Relaxed surfaces of ZnBi3Ti2 (P-4m2)

Miller indices refer to the conventional cell with roughly a = 3.9 Å, c = 8.5 Å. A slab's termination, or an adsorbate's site, needn't be the most stable one. Unless it was free, the lattice is the bulk crystal's, which may come from another functional.

A (001) slab with H added as an adsorbate (24 Bi, 1 H, 16 Ti and 8 Zn atoms, net moment 1.3 μB), relaxed in r2SCAN with the first 24 atoms held:
49
Lattice="7.9241 0 0 0 7.9241 0 0 0 29.5457" pbc="T T F"
Bi 0 1.995 6.157
Bi 3.962 1.967 6.157
Bi 0 5.929 6.157
Bi 3.962 5.957 6.157
Ti 1.952 0 7.047
Ti 5.972 0 7.047
Ti 2.01 3.962 7.047
Ti 5.914 3.962 7.047
Zn 0 0 9.199
Zn 3.962 0 9.154
Zn 0 3.962 9.154
Zn 3.962 3.962 9.199
Bi 1.981 1.981 9.301
Bi 5.943 1.981 9.301
Bi 1.981 5.943 9.301
Bi 5.943 5.943 9.301
Ti 0 1.976 11.498
Ti 3.962 1.986 11.498
Ti 0 5.948 11.498
Ti 3.962 5.938 11.498
Bi 1.981 0 12.42
Bi 5.943 0 12.42
Bi 1.981 3.962 12.42
Bi 5.943 3.962 12.42
Bi 0 2.006 14.6
Bi 3.962 1.994 14.622
Bi 0 5.918 14.6
Bi 3.962 5.93 14.622
Ti 1.979 0 15.523
Ti 5.946 0 15.523
Ti 1.995 3.962 15.593
Ti 5.929 3.962 15.593
Zn 0 0 17.482
Zn 3.962 0 17.768
Bi 1.982 1.966 17.771
Bi 5.942 1.966 17.771
Bi 1.982 5.958 17.771
Bi 5.942 5.958 17.771
Zn 0 3.962 17.914
Zn 3.962 3.962 17.864
H 0 0 19.253
Ti 0 1.752 19.997
Ti 3.962 1.983 20.027
Ti 3.962 5.941 20.027
Ti 0 6.172 19.997
Bi 1.885 3.962 20.785
Bi 6.039 3.962 20.785
Bi 2.096 0 21.175
Bi 5.828 0 21.175

A (001) slab (24 Bi, 16 Ti and 8 Zn atoms), relaxed in r2SCAN with the first 24 atoms held:
48
Lattice="7.9241 0 0 0 7.9241 0 0 0 29.5457" pbc="T T F"
Bi 0 1.995 6.157
Bi 3.962 1.967 6.157
Bi 0 5.929 6.157
Bi 3.962 5.957 6.157
Ti 1.952 0 7.047
Ti 5.972 0 7.047
Ti 2.01 3.962 7.047
Ti 5.914 3.962 7.047
Zn 0 0 9.199
Zn 3.962 0 9.154
Zn 0 3.962 9.154
Zn 3.962 3.962 9.199
Bi 1.981 1.981 9.301
Bi 5.943 1.981 9.301
Bi 1.981 5.943 9.301
Bi 5.943 5.943 9.301
Ti 0 1.976 11.498
Ti 3.962 1.986 11.498
Ti 0 5.948 11.498
Ti 3.962 5.938 11.498
Bi 1.981 0 12.42
Bi 5.943 0 12.42
Bi 1.981 3.962 12.42
Bi 5.943 3.962 12.42
Bi 0 1.981 14.621
Bi 3.962 1.981 14.619
Bi 0 5.943 14.621
Bi 3.962 5.943 14.619
Ti 1.977 0 15.547
Ti 5.947 0 15.547
Ti 1.986 3.962 15.546
Ti 5.938 3.962 15.546
Bi 1.981 1.981 17.735
Bi 5.943 1.981 17.735
Bi 1.981 5.943 17.735
Bi 5.943 5.943 17.735
Zn 0 0 17.848
Zn 3.962 3.962 17.84
Zn 3.962 0 17.888
Zn 0 3.962 17.915
Ti 0 1.948 19.989
Ti 3.962 2.012 19.985
Ti 3.962 5.912 19.985
Ti 0 5.976 19.989
Bi 2 0 20.877
Bi 5.924 0 20.877
Bi 1.964 3.962 20.878
Bi 5.96 3.962 20.878

A (001) slab with CH3 added as an adsorbate (24 Bi, 1 C, 3 H, 16 Ti and 8 Zn atoms, net moment 0.1 μB), relaxed in r2SCAN with the first 24 atoms held:
52
Lattice="7.9241 0 0 0 7.9241 0 0 0 29.5457" pbc="T T F"
Bi 0 1.995 6.157
Bi 3.962 1.967 6.157
Bi 0 5.929 6.157
Bi 3.962 5.957 6.157
Ti 1.952 0 7.047
Ti 5.972 0 7.047
Ti 2.01 3.962 7.047
Ti 5.914 3.962 7.047
Zn 0 0 9.199
Zn 3.962 0 9.154
Zn 0 3.962 9.154
Zn 3.962 3.962 9.199
Bi 1.981 1.981 9.301
Bi 5.943 1.981 9.301
Bi 1.981 5.943 9.301
Bi 5.943 5.943 9.301
Ti 0 1.976 11.498
Ti 3.962 1.986 11.498
Ti 0 5.948 11.498
Ti 3.962 5.938 11.498
Bi 1.981 0 12.42
Bi 5.943 0 12.42
Bi 1.981 3.962 12.42
Bi 5.943 3.962 12.42
Bi 3.95 1.99 14.617
Bi 7.92 1.987 14.618
Bi 3.95 5.935 14.617
Bi 7.92 5.938 14.618
Ti 1.974 0 15.537
Ti 5.935 0 15.546
Ti 5.934 3.962 15.542
Ti 1.971 3.962 15.585
Bi 5.93 2.005 17.739
Bi 5.931 5.92 17.739
Zn 3.983 0 17.799
Zn 7.874 0 17.801
Bi 1.967 1.944 17.78
Zn 0.01 3.962 17.845
Zn 3.921 3.963 17.838
Bi 1.966 5.98 17.781
Ti 3.954 1.99 19.999
Ti 7.885 1.991 19.997
Ti 3.956 5.936 20
Ti 7.883 5.934 19.998
Bi 5.925 0.001 20.874
Bi 1.953 3.962 20.914
Bi 5.909 3.962 20.885
Bi 1.959 7.923 21.052
C 1.968 7.919 23.339
H 2.992 0.153 23.666
H 1.322 0.801 23.679
H 1.597 6.955 23.675
